Trigonal BaPtTeSe6 from first principles

This crystal was built from BaPtTeO6 (P312; itself a constructed crystal) by replacing O by Se.

The geometry is from r2SCAN (VASP, 520 eV cutoff) under symmetry constraints. Single-point runs followed with the hybrid HSE06 (VASP). Values from PBEsol (VASP) follow a separate relaxation.

Computing times, on virtual CPUs of a shared AMD EPYC server
Method | k-points | One run
r2SCAN (VASP) | 6×6×5 | not given
r2SCAN (GPAW) | 6×6×5 | 12 min on 8 CPUs
PBEsol (VASP) | 6×6×5 | not given
rMGGAC (VASP) | 6×6×5 | not given
MS2 (GPAW) | 6×6×5 | 7.3 min on 4 CPUs
HSE06 (VASP) | 3×3×3 | not given
One run is the wall time to compute the 9-atom cell from scratch, at fixed geometry with those k-points, plus any analysis of its bands, orbitals and charges, which differs between methods.

A machine-learned potential finds that this structure, once disturbed, distorts and gains at least 92 meV per atom. Spin-orbit coupling is left out of the properties listed below, though the crystal holds Pt and Te. The density of states is a broadened average over interpolated bands, and can be 20% or more from the value at the Fermi level itself.

The crystal is trigonal (P312). Its primitive cell in JSON:
{"lattice_angstrom": [[6.6439, 0.0, 0.0], [-3.3219, 5.7538, 0.0], [0.0, 0.0, 7.192]], "species": ["Se", "Se", "Se", "Se", "Se", "Se", "Te", "Ba", "Pt"], "fractional": [[0.3736, 0.9826, 0.7116], [0.0174, 0.391, 0.7116], [0.609, 0.6264, 0.7116], [0.0174, 0.6264, 0.2884], [0.609, 0.9826, 0.2884], [0.3736, 0.391, 0.2884], [0.6667, 0.3333, 0.5], [0.0, 0.0, 0.0], [0.3333, 0.6667, 0.5]]}

Property | Method and value
Band gap (eV) | r2SCAN gives 0.02, HSE06 gives 0.50, PBEsol gives 0.00
Formation energy (eV/atom) | r2SCAN gives −0.481, PBEsol gives −0.372
Volume per atom (Å³) | r2SCAN gives 30.55, PBEsol gives 29.57
Density of states at E_F (states/eV per atom) | PBEsol gives 0.50

The machine-learned potential MACE-MPA-0 has no result, as it relaxes the crystal to another structure.